Relaxed structures: amorphous SiO2/HfO2 with an oxide layer of 75% Ge and 25% Ag

Each slab has the added oxide between SiO2 below and HfO2 above. Learned potentials melted, quenched and relaxed it. DFT then relaxed only its middle, for up to 12 steps.

A slab (Ag2Ge6Hf24O109Si24), relaxed in r2SCAN:
165
Lattice="10.5 0 0 0 10.5 0 0 0 29" pbc="T T F"
O 2.688 8.373 5.248
O 8.114 7.74 5.345
O 5.634 8.903 5.288
O 8.917 5.226 5.58
O 0.233 7.231 5.569
O 9.83 2.774 5.793
O 2.514 5.866 5.918
Si 4.132 8.754 5.95
O 7.098 3.295 5.997
Si 9.237 6.753 6.008
O 1.936 1.716 6.068
Si 1.753 7.309 6.095
Si 7.04 8.724 6.092
O 4.945 4.82 6.238
O 4.581 2.198 6.258
Si 8.638 3.799 6.293
O 7.721 10.191 6.311
Si 0.407 1.832 6.62
O 3.812 10.216 6.558
O 10.269 0.332 6.664
Si 5.612 3.394 6.662
Si 3.354 1.25 6.769
Si 3.883 5.871 6.813
O 4.424 7.41 6.838
Si 8.854 0.055 7.424
O 9.16 6.843 7.631
O 6.888 8.104 7.614
O 1.863 7.658 7.715
O 8.757 3.938 7.92
O 0.353 2.418 8.158
O 3.043 1.366 8.338
O 8.46 1.379 8.274
O 5.71 3.415 8.266
O 3.432 5.638 8.368
Si 8.254 7.881 8.485
O 9.001 9.326 8.468
Si 9.342 2.672 8.752
Si 2.546 6.866 8.993
Ag 0.816 9.761 9.624
Si 5.706 2.942 9.816
O 3.754 7.571 9.825
Si 3.414 1.069 9.857
O 7.972 7.224 9.908
O 4.954 1.518 9.973
O 1.318 6.591 9.984
O 3.397 9.979 10.015
O 9.62 3.208 10.248
O 7.23 2.752 10.267
O 2.217 1.611 10.815
Si 4.111 8.778 10.817
O 5.016 3.834 10.985
O 5.683 9.057 11.122
Si 8.345 3.443 11.24
Si 8.245 6.589 11.395
O 7.826 4.989 11.503
Si 0.762 7.094 11.458
O 0.565 8.688 11.508
O 9.799 6.444 11.684
O 3.357 8.599 12.22
Si 2.342 1.978 12.418
O 7.555 7.726 12.368
O 8.678 2.428 12.465
Si 4.94 3.231 12.533
Si 6.6 9.066 12.493
O 3.945 1.954 12.611
O 1.68 6.421 12.576
O 7.383 0.005 12.679
O 1.751 3.425 12.73
O 6.29 2.522 12.999
Si 7.55 1.561 13.285
O 1.804 0.84 13.428
O 4.41 4.422 13.442
Ag 10.457 9.402 13.499
Hf 2.519 5.015 13.634
Ge 3.919 8.427 13.846
O 5.613 8.901 13.786
O 3.603 6.826 14.457
O 7.913 1.458 14.839
O 2.961 9.435 14.876
Si 2.054 0.301 14.971
O 6.3 6.553 15.188
O 9.902 5.193 15.328
O 0.507 0.043 15.459
O 7.078 3.842 15.486
O 1.961 4.811 15.495
O 8.691 7.971 15.569
O 1.053 7.587 15.744
Ge 9.996 6.847 15.84
O 2.845 1.259 15.989
Ge 6.142 5.1 16.218
Hf 2.757 6.716 16.346
Ge 7.137 7.577 16.33
Ge 7.929 2.455 16.351
O 9.741 2.665 16.659
O 4.468 4.998 16.684
Hf 0.424 4.413 16.963
O 8.123 0.761 17.237
O 6.674 8.955 17.192
Hf 10.192 0.62 17.271
O 9.875 6.306 17.537
O 3.93 7.759 17.481
O 6.94 6.17 17.575
O 7.163 3.079 17.843
O 2.018 5.59 17.823
O 1.554 10.219 17.91
Hf 3.144 1.088 17.995
O 1.845 2.902 17.951
Hf 3.511 4.282 18.427
O 4.601 10.32 18.404
O 9.509 9.569 18.475
O 4.54 2.497 18.553
Hf 7.578 9.94 18.685
Ge 4.198 8.71 18.918
O 10.408 4.389 19.104
O 10.409 1.259 19.236
O 5.203 4.791 19.426
Hf 9.812 6.392 19.534
Hf 6.369 2.926 19.559
Hf 6.455 6.306 19.684
O 5.662 8.128 19.669
Hf 0.915 9.743 19.746
O 8.146 7.587 19.846
O 7.254 1.068 19.895
Hf 0.919 2.848 19.867
O 0.451 7.838 19.9
O 2.788 8.568 19.923
O 2.355 1.087 20.011
O 2.51 4.275 20.114
O 7.721 4.635 20.061
O 4.281 2.793 21.637
O 9.532 2.785 21.64
O 4.287 6.285 21.638
O 9.536 6.288 21.637
O 4.286 9.783 21.64
O 9.535 9.785 21.639
O 1.756 2.786 21.835
O 7.006 2.787 21.834
O 1.762 6.288 21.829
O 7.011 6.288 21.837
O 1.759 9.787 21.835
O 7.009 9.785 21.831
Hf 2.872 1.037 22.124
Hf 8.123 1.037 22.123
Hf 2.875 4.537 22.122
Hf 8.123 4.537 22.123
Hf 2.878 8.037 22.123
Hf 8.128 8.037 22.124
Hf 0.286 2.785 23.223
Hf 5.535 2.787 23.221
Hf 0.293 6.286 23.219
Hf 5.54 6.286 23.223
Hf 0.29 9.784 23.223
Hf 5.543 9.785 23.221
O 4.246 1.042 23.592
O 6.686 1.035 23.646
O 9.495 1.037 23.596
O 1.437 4.537 23.645
O 4.243 4.54 23.598
O 6.685 4.535 23.648
O 9.496 4.539 23.594
O 1.443 8.035 23.646
O 4.251 8.036 23.597
O 6.692 8.038 23.649
O 9.502 8.038 23.597
O 1.436 1.035 23.651

A slab (Ag2Ge6Hf24O109Si24), relaxed in r2SCAN:
165
Lattice="10.5 0 0 0 10.5 0 0 0 29" pbc="T T F"
O 8.064 9.692 5.139
O 6.904 7.275 5.38
O 8.141 2.042 5.58
O 1.685 6.778 5.65
O 1.143 9.414 5.644
O 9.667 7.594 5.654
O 4.306 6.373 5.777
Si 8.178 8.204 5.844
O 1.596 1.596 5.958
O 2.412 4.269 6.018
Si 8.206 0.493 6.134
Si 0.683 7.931 6.178
O 10.346 3.455 6.333
Si 2.838 5.842 6.304
Si 5.647 7.048 6.432
Si 0.858 0.258 6.526
O 9.749 0.4 6.648
Si 1.409 3.101 6.591
Si 8.802 3.103 6.657
O 8.108 4.556 6.832
O 6.993 0.261 7.229
O 5.395 8.51 7.162
O 7.948 8.412 7.465
O 6.148 6.028 7.581
O 0.767 7.976 7.808
O 2.857 6.079 7.898
Si 6.639 9.309 7.897
O 1.36 10.481 8.049
O 8.52 2.298 8.053
Si 7.375 5.182 8.149
O 1.627 2.932 8.178
O 8.549 5.967 8.927
Si 0.899 9.18 8.899
O 6.852 3.969 9.083
Si 7.46 2.493 9.273
O 6.121 1.601 9.391
Si 2.964 5.803 9.474
O 6.384 9.202 9.473
Si 2.426 2.888 9.599
O 3.307 4.258 9.721
O 10.062 9.52 9.76
O 3.51 1.685 9.869
O 2.111 8.925 9.927
O 3.912 6.941 10.235
O 1.635 6.349 10.301
Si 8.613 6.066 10.53
Si 4.986 1.548 10.563
O 8.222 2.355 10.695
O 1.25 2.913 10.703
Si 2.532 7.656 10.817
O 7.085 6.211 11.005
O 9.419 7.349 10.983
Si 9.435 8.948 11.144
Si 6.392 9.427 11.085
O 9.203 4.74 11.22
O 5.368 0.167 11.345
O 7.983 9.617 11.438
O 5.081 2.791 11.609
Si 8.667 3.365 11.875
O 5.862 8.207 12.038
Si 1.005 2.973 12.302
O 2.403 8.105 12.35
Si 6.394 6.706 12.371
O 10.423 9.12 12.403
O 5.269 5.544 12.622
O 9.925 2.774 12.684
O 1.747 1.654 12.843
Ge 5.693 3.842 12.821
O 1.507 4.427 12.834
O 7.44 3.579 12.946
Si 1.09 8.411 13.289
O 7.459 6.636 13.607
O 3.679 0.167 13.879
O 0.738 6.912 13.854
Si 1.528 5.49 14.084
Ge 2.037 0.67 14.246
O 4.967 3.597 14.394
O 3.089 5.885 14.372
O 1.32 9.556 14.42
O 6.304 10.181 15.072
Ge 4.387 5.068 15.205
O 0.9 4.652 15.316
Ge 4.598 10.278 15.299
Ge 7.427 6.468 15.375
Ag 8.251 2.874 15.511
O 1.61 1.716 15.57
O 5.707 6.094 15.675
O 7.989 7.963 16.008
O 8.397 5.163 16.125
O 4.079 8.836 16.159
O 4.219 1.196 16.264
O 8.616 0.976 16.563
Hf 1.652 3.389 16.628
O 3.533 4.457 16.645
Hf 7.432 9.802 16.645
O 0.075 2.788 17.812
O 6.29 0.551 17.973
Hf 9.298 4.904 17.977
Hf 4.201 8.31 18.049
O 1.029 4.925 18.096
O 6.335 8.626 18.117
Hf 4.392 1.385 18.162
O 5.388 3.207 18.345
O 9.98 6.893 18.293
O 9.01 9.734 18.298
O 4.96 6.375 18.355
Hf 9.205 1.376 18.495
O 2.743 2.746 18.466
O 8.238 3.202 18.621
Hf 4.03 4.671 18.734
O 2.54 7.399 18.69
O 3.669 10.12 18.705
O 7.822 5.704 19.001
Ge 9.28 8.248 19.172
Hf 1.185 6.438 19.647
Hf 1.137 3.289 19.742
Hf 6.394 6.713 19.788
Hf 6.517 10 19.782
Hf 6.666 2.889 19.862
Ag 1.878 10.299 19.851
O 7.83 1.134 20.017
O 0.106 1.511 20.09
O 2.571 4.849 20.114
O 5.268 1.325 20.236
O 10.305 4.756 20.23
O 7.84 8.277 20.181
O 5.458 4.783 20.295
O 0.144 8.257 20.274
O 5.158 8.399 20.283
O 1.169 3.08 21.915
O 6.425 3.077 21.923
O 1.173 6.576 21.915
O 6.424 6.57 21.92
O 1.169 10.074 21.914
O 6.418 10.08 21.922
O 3.894 3.076 22.108
O 9.145 3.08 22.119
O 3.897 6.576 22.116
O 9.146 6.58 22.112
O 3.893 10.079 22.117
O 9.139 10.077 22.106
Hf 5.01 1.329 22.406
Hf 10.255 1.327 22.395
Hf 5.011 4.826 22.403
Hf 10.26 4.831 22.4
Hf 5.007 8.328 22.403
Hf 10.259 8.33 22.396
Hf 2.421 3.076 23.499
Hf 7.673 3.077 23.51
Hf 2.421 6.575 23.503
Hf 7.674 6.577 23.505
Hf 2.418 10.076 23.501
Hf 7.673 10.076 23.503
O 1.122 1.327 23.867
O 3.564 1.331 23.927
O 6.375 1.331 23.882
O 8.817 1.322 23.923
O 1.124 4.832 23.877
O 3.566 4.822 23.922
O 6.376 4.826 23.881
O 8.819 4.832 23.928
O 1.126 8.329 23.872
O 3.567 8.326 23.927
O 6.378 8.326 23.873
O 8.82 8.329 23.924

A slab (Ag2Ge6Hf24O109Si24), relaxed in r2SCAN:
165
Lattice="10.5 0 0 0 10.5 0 0 0 29" pbc="T T F"
O 3.106 8.949 5.18
O 0.48 10.253 5.209
O 5.95 8.423 5.331
O 4.925 0.256 5.66
O 8.492 9.428 5.767
O 8.967 1.576 5.909
Si 4.584 9.181 5.857
Si 1.683 9.349 5.903
O 7.892 6.78 6.006
Si 9.61 0.079 6.087
Si 7.364 8.308 6.175
O 0.907 7.991 6.296
O 6.48 2.259 6.423
O 8.209 4.13 6.599
O 10.202 5.732 6.718
Si 8.014 2.541 6.831
Si 5.309 1.259 6.864
Si 8.597 5.654 6.95
O 3.987 2.076 7.233
O 2.145 10.183 7.215
Si 0.682 6.831 7.374
O 4.511 8.769 7.452
O 10.131 0.107 7.644
O 2.105 6.207 7.746
O 7.072 8.589 7.758
O 5.833 0.377 8.127
Si 1.116 0.447 8.208
O 1.533 2.036 8.193
O 8.243 2.182 8.403
Si 3.064 2.583 8.431
Si 5.747 9.278 8.397
O 3.358 4.165 8.498
O 8.265 6.064 8.499
O 0.012 7.313 8.779
Si 2.675 5.5 9.066
Si 9.149 6.944 9.523
O 1.135 10.271 9.65
O 3.481 1.881 9.829
Si 8.101 2.231 9.995
O 1.472 4.888 10.017
O 8.352 8.233 10.035
O 5.823 8.96 9.996
O 3.467 6.539 10.07
O 6.563 2.283 10.49
O 8.886 3.547 10.496
O 8.767 0.921 10.673
O 9.54 6.108 10.813
Si 7.035 8.393 10.953
Si 1.32 9.834 11.184
O 1.892 8.323 11.283
Si 3.123 1.808 11.415
Si 9.242 4.717 11.537
Si 2.933 7.109 11.541
O 5.629 4.417 11.638
Si 1.557 4.534 11.611
O 6.577 6.993 11.615
O 2.393 0.406 11.749
O 2.282 3.123 11.813
Si 5.862 2.812 11.854
O 10.369 9.831 11.934
Si 8.906 0.013 12
O 7.597 9.469 12.086
O 4.545 1.944 12.164
O 0.106 4.345 12.298
O 2.282 5.816 12.286
Si 6.505 5.565 12.413
O 8.019 4.996 12.524
O 4.063 7.67 12.573
O 6.806 2.551 13.139
O 8.781 0.869 13.379
O 5.962 5.646 13.892
Si 8.011 2.104 14.1
O 2.08 1.32 14.243
Ge 3.945 8.251 14.234
O 4.329 9.97 14.175
O 9.007 3.331 14.382
Ag 6.763 9.486 14.588
O 9.058 6.473 14.75
O 2.399 7.792 14.885
Ge 3.405 0.733 15.085
Ag 1.169 2.917 15.155
O 4.652 1.979 15.346
O 0.129 9.127 15.345
Ge 9.094 4.794 15.38
O 5.151 7.718 15.369
O 7.398 1.508 15.511
Hf 5.718 5.841 15.829
Ge 9.462 7.843 15.805
O 0.137 4.52 16.128
O 7.522 4.733 16.208
O 4.189 4.784 16.191
Ge 1.46 8.314 16.269
Ge 5.951 1.841 16.438
O 7.987 8.54 16.401
O 3.161 0.03 16.682
O 0.189 7.245 16.957
O 5.857 0.538 17.687
O 5.898 3.075 17.694
O 2.463 8.332 17.715
O 2.192 3.07 17.894
O 9.073 0.3 18.006
O 9.206 3.12 18
O 5.853 5.726 17.965
O 5.696 8.51 18.047
Hf 3.806 4.404 18.142
O 2.191 5.618 18.072
Hf 7.52 9.646 18.15
Hf 0.452 4.368 18.206
O 9.194 5.64 18.154
Hf 4.044 9.55 18.234
Hf 7.6 4.384 18.38
Hf 9.314 1.642 19.432
O 7.757 8.115 19.402
Hf 5.735 7.018 19.518
Hf 2.168 7.064 19.509
Hf 2.119 1.837 19.562
Hf 5.769 1.792 19.558
O 4.065 2.902 19.61
Hf 9.438 7.015 19.601
O 0.509 8.141 19.649
O 0.475 2.981 19.75
O 3.932 0.372 19.77
O 7.436 2.869 19.771
O 3.915 8.137 19.752
O 7.303 0.29 19.938
O 0.611 0.51 19.914
O 4.076 5.614 19.889
O 0.516 5.589 19.984
O 7.397 5.622 20.017
O 2.235 1.508 21.611
O 5.736 1.508 21.615
O 9.236 1.509 21.614
O 2.237 6.76 21.62
O 5.736 6.756 21.618
O 9.24 6.76 21.617
O 2.24 4.232 21.81
O 5.738 4.229 21.811
O 9.239 4.233 21.815
O 2.239 9.481 21.813
O 5.739 9.479 21.809
O 9.238 9.481 21.811
Hf 0.488 0.095 22.096
Hf 3.99 0.094 22.095
Hf 7.49 0.095 22.098
Hf 0.489 5.347 22.102
Hf 3.989 5.346 22.1
Hf 7.489 5.345 22.099
Hf 2.239 2.757 23.197
Hf 5.738 2.757 23.201
Hf 9.239 2.757 23.201
Hf 2.238 8.01 23.205
Hf 5.738 8.008 23.201
Hf 9.238 8.009 23.202
O 0.488 1.462 23.568
O 3.988 1.462 23.566
O 7.489 1.461 23.572
O 0.491 3.903 23.625
O 3.988 3.903 23.625
O 7.487 3.903 23.627
O 0.487 6.714 23.576
O 3.99 6.712 23.573
O 7.489 6.713 23.571
O 0.488 9.156 23.624
O 3.99 9.155 23.625
O 7.487 9.154 23.626

A slab (Ag2Ge6Hf24O109Si24), relaxed in r2SCAN:
165
Lattice="10.5 0 0 0 10.5 0 0 0 29" pbc="T T F"
O 5.563 3.87 5.272
O 8.309 4.967 5.286
O 2.836 3.386 5.506
O 0.028 6.51 5.546
O 0.514 9.245 5.662
O 0.252 3.848 5.77
O 1.137 1.319 5.964
Si 7.028 4.199 5.974
Si 9.777 5.136 6.008
Si 4.324 3.213 6.148
O 6.629 0.207 6.167
O 9.182 0.542 6.185
O 7.637 2.713 6.182
Si 1.472 2.885 6.243
O 4.456 1.588 6.277
O 4.326 9.26 6.326
Si 0.607 7.782 6.376
Si 0.201 0.11 6.497
Si 5.103 0.162 6.718
Si 7.81 1.194 6.682
O 2.194 7.564 6.694
O 6.644 5.121 7.269
Si 3.623 8.075 7.265
O 4.559 6.758 7.478
O 4.365 4.037 7.571
O 9.522 5.233 7.595
O 10.154 7.907 7.699
O 1.792 2.909 7.834
Si 5.218 5.362 8.037
O 0.399 10.289 8.118
O 5.194 0.178 8.326
O 7.838 1.337 8.284
O 3.38 8.829 8.69
O 10.262 1.966 8.866
Si 10.381 8.952 8.931
O 2.585 0.741 8.99
Si 1.381 1.878 9.016
Si 9.85 5.033 9.161
Si 3.873 10.306 9.215
Si 8.661 2.192 9.492
O 8.863 3.869 9.616
O 0.902 4.692 9.566
O 5.316 5.5 9.616
O 8.804 8.991 9.6
O 9.703 6.341 10.143
O 7.074 2.498 10.197
O 0.778 8.489 10.172
O 1.74 2.403 10.535
O 4.459 10.393 10.738
Si 1.304 3.896 10.91
O 6.842 7.206 10.919
Si 7.948 8.492 10.933
O 9.248 1.56 11.018
Si 5.674 6.033 11.085
Si 0.035 7.361 11.117
O 7.034 9.791 11.435
Si 6.739 3.069 11.619
O 2.614 4.572 11.564
Si 5.66 0.11 11.802
O 6.125 4.595 11.835
O 4.256 6.543 11.808
O 1.332 6.803 11.949
O 9.241 8.039 11.916
O 0.053 3.798 11.963
O 5.779 1.784 12.171
Si 9.558 2.532 12.243
Si 2.76 6.017 12.285
O 8.058 3.126 12.659
Ag 3.794 2.407 12.897
O 5.042 10.082 13.211
O 10.194 1.809 13.582
O 6.391 7.774 13.606
O 2.701 5.769 13.883
O 2.096 3.026 14.059
Ge 5.824 9.233 14.522
Si 0.949 2.009 14.601
Ag 7.687 3.549 14.818
O 8.819 6.278 14.807
Ge 7.167 6.834 14.835
O 7.107 10.484 14.829
O 1.683 0.56 14.969
O 6.194 5.385 15.211
Hf 2.15 4.68 15.407
O 0.238 8.35 15.488
O 4.481 8.829 15.594
O 0.546 2.983 15.881
O 7.136 8.152 15.978
Ge 0.888 9.882 16.008
Ge 8.194 0.411 16.105
O 9.963 0.427 16.129
O 3.901 3.781 16.131
Ge 9.906 6.899 16.078
O 0.594 5.684 16.231
Ge 4.93 5.271 16.44
O 3.458 6.287 16.391
O 7.802 2.075 16.465
Hf 3.873 8.154 17.335
O 2.046 9.472 17.365
O 5.577 6.799 17.574
O 8.962 7.085 17.581
O 8.098 9.98 17.615
Hf 0.178 3.181 17.875
O 2.014 4.293 17.857
O 5.622 4.346 17.856
O 8.887 4.306 17.863
O 5.394 1.83 17.959
Hf 7.145 8.14 18.016
O 5.411 9.318 17.983
O 1.727 1.754 18.181
Hf 3.607 2.853 18.234
Hf 7.274 2.841 18.301
O 9.377 1.873 18.649
O 3.613 6.695 19.146
Hf 2.038 0.054 19.314
Hf 9.088 5.678 19.331
Hf 8.835 0.158 19.432
Hf 5.388 0.296 19.364
Hf 1.944 5.596 19.429
Hf 5.484 5.648 19.428
O 0.335 6.677 19.376
O 7.26 6.693 19.507
O 3.652 1.369 19.652
O 7.142 1.378 19.677
O 0.218 4.144 19.804
O 3.782 4.14 19.817
O 3.598 9.373 19.763
O 0.178 9.81 19.759
O 7.131 4.178 19.885
O 7.236 9.325 19.852
O 1.933 0.078 21.48
O 5.438 0.076 21.48
O 8.936 0.08 21.481
O 1.942 5.328 21.494
O 5.441 5.328 21.494
O 8.944 5.333 21.5
O 1.937 2.802 21.685
O 5.44 2.801 21.682
O 8.939 2.805 21.689
O 1.942 8.049 21.677
O 5.44 8.047 21.678
O 8.941 8.051 21.686
Hf 0.19 3.919 21.981
Hf 3.689 3.917 21.974
Hf 7.189 3.919 21.979
Hf 0.192 9.167 21.962
Hf 3.691 9.165 21.96
Hf 7.189 9.164 21.964
Hf 1.936 1.327 23.068
Hf 5.438 1.327 23.067
Hf 8.937 1.327 23.07
Hf 1.943 6.582 23.076
Hf 5.441 6.58 23.076
Hf 8.943 6.584 23.082
O 0.185 0.032 23.437
O 3.688 0.034 23.432
O 7.186 0.032 23.437
O 3.693 5.285 23.449
O 0.187 2.473 23.503
O 3.687 2.474 23.498
O 7.186 2.474 23.501
O 0.198 5.286 23.457
O 7.191 5.285 23.454
O 0.195 7.73 23.496
O 3.691 7.73 23.496
O 7.189 7.728 23.498

A slab (Ag2Ge6Hf24O109Si24), relaxed in r2SCAN:
165
Lattice="10.5 0 0 0 10.5 0 0 0 29" pbc="T T F"
O 8.124 0.929 5.265
O 7.974 6.078 5.409
O 0.269 1.223 5.537
O 9.106 3.44 5.466
O 7.489 8.835 5.482
O 5.513 0.102 5.578
Si 9.298 1.867 5.903
Si 7.098 10.354 5.927
O 2.879 0.58 6.077
O 4.642 2.486 6.17
Si 8.251 4.642 6.188
O 5.643 7.14 6.202
Si 7.268 7.373 6.163
O 1.047 9.253 6.342
O 6.774 4.021 6.388
O 4.247 4.987 6.425
Si 1.318 0.357 6.458
Si 4.408 0.924 6.462
O 2.831 7.26 6.521
Si 4.265 6.544 6.845
Si 5.257 3.793 6.856
Si 1.547 7.996 7.248
O 7.22 0.104 7.539
O 9.171 1.807 7.523
O 0.276 7.023 7.531
O 9.016 5.047 7.577
O 8.074 7.434 7.596
O 1.049 0.831 7.995
O 4.71 0.629 8.052
Si 9.333 6.546 8.151
O 5.75 8.758 8.355
O 5.366 3.629 8.469
O 4.401 6.579 8.467
Si 6.03 10.327 8.592
Si 10.263 1.562 8.676
O 2.059 8.61 8.656
O 2.837 3.448 9.029
O 0.202 2.97 9.352
Si 5.126 7.687 9.398
Si 4.32 3.477 9.682
O 9.713 0.562 9.812
O 9.281 6.519 9.781
O 6.417 0.331 10.042
Si 1.559 3.564 10.018
Ag 8.315 3.96 10.105
Si 2.524 8.704 10.175
O 1.249 5.094 10.343
O 4.114 8.556 10.294
O 6.166 7.022 10.416
O 4.352 2.17 10.667
O 4.365 4.77 10.661
O 1.874 7.491 10.943
O 2.062 10.056 10.867
O 9.625 8.747 11.169
O 7.086 2.694 11.348
Si 9.339 7.157 11.332
Si 9.594 10.382 11.292
Si 6.849 1.111 11.412
O 1.951 2.848 11.411
Si 1.481 6.108 11.585
O 8.183 0.315 11.881
Si 3.382 2.286 11.995
Si 6.384 7.05 12.044
O 7.982 6.781 12.121
O 10.494 6.371 12.175
O 0.224 0.468 12.301
Si 4.179 4.971 12.267
Si 1.751 10.4 12.441
O 5.799 0.755 12.62
O 2.703 5.63 12.55
O 5.938 8.459 12.638
O 5.475 5.842 12.699
O 2.961 0.955 12.763
O 4.089 3.462 12.915
O 1.699 9.163 13.449
Ag 6.744 3.098 13.673
Ge 6.058 9.854 13.682
O 7.566 9.97 14.48
O 4.736 9.897 14.801
O 9.554 7.995 14.97
O 2.033 0.867 15.175
O 6.95 6.947 15.181
Hf 0.913 8.62 15.205
O 1.393 6.763 15.275
O 4.223 6.291 15.36
O 9.528 1.955 15.503
O 6.029 4.202 15.639
O 6.62 1.603 15.868
O 2.388 3.482 15.888
Ge 0.555 1.301 15.977
Hf 2.552 5.412 16.013
Ge 5.772 5.948 16.013
Hf 3.7 0.296 16.13
Hf 8.266 0.388 16.081
Ge 8.365 7.484 16.1
O 10.323 10.174 16.246
O 2.385 9.178 16.661
Ge 6.09 2.927 16.868
O 7.954 8.982 17.054
O 8.835 6.198 17.165
O 4.467 2.131 17.344
O 1.15 1.71 17.594
O 3.926 4.783 17.619
O 1.302 4.947 17.686
O 6.058 6.176 17.726
O 4.202 10.09 17.922
Hf 2.559 3.309 17.955
O 7.38 3.492 17.974
O 8.007 0.802 18.137
Ge 2.737 8.777 18.414
O 1.25 7.748 18.644
Hf 7.869 5.673 18.87
O 3.901 7.579 18.874
Hf 7.893 9.385 19.113
Hf 4.538 5.804 19.254
Hf 0.909 5.958 19.341
O 7.831 7.51 19.345
Hf 4.498 0.92 19.444
Hf 0.713 0.934 19.491
O 2.706 2.014 19.524
Hf 7.877 2.206 19.535
O 5.915 2.188 19.743
O 9.873 2.297 19.755
O 2.655 4.917 19.849
O 9.633 5.086 19.765
O 2.459 9.961 19.759
O 9.743 9.983 19.825
O 6.218 4.933 19.93
O 6.142 9.983 19.881
O 0.91 0.787 21.513
O 4.41 0.794 21.509
O 7.91 0.795 21.511
O 0.914 6.037 21.516
O 4.411 6.046 21.514
O 7.91 6.047 21.517
O 0.912 3.512 21.707
O 4.411 3.52 21.71
O 7.914 3.521 21.704
O 0.911 8.761 21.698
O 4.412 8.768 21.712
O 7.91 8.768 21.71
Hf 2.661 4.633 21.999
Hf 6.162 4.637 21.995
Hf 9.665 4.635 21.998
Hf 2.66 9.882 21.991
Hf 6.16 9.885 21.997
Hf 9.662 9.884 21.992
Hf 0.91 2.044 23.098
Hf 4.41 2.047 23.095
Hf 7.911 2.051 23.094
Hf 0.911 7.299 23.096
Hf 4.41 7.297 23.1
Hf 7.91 7.3 23.101
O 2.659 0.752 23.463
O 6.158 0.757 23.466
O 9.66 0.754 23.465
O 2.659 3.194 23.527
O 6.163 3.197 23.519
O 9.661 3.196 23.524
O 2.664 6.004 23.471
O 6.159 6.006 23.469
O 9.661 6.006 23.469
O 2.656 8.446 23.522
O 6.161 8.448 23.528
O 9.665 8.448 23.521
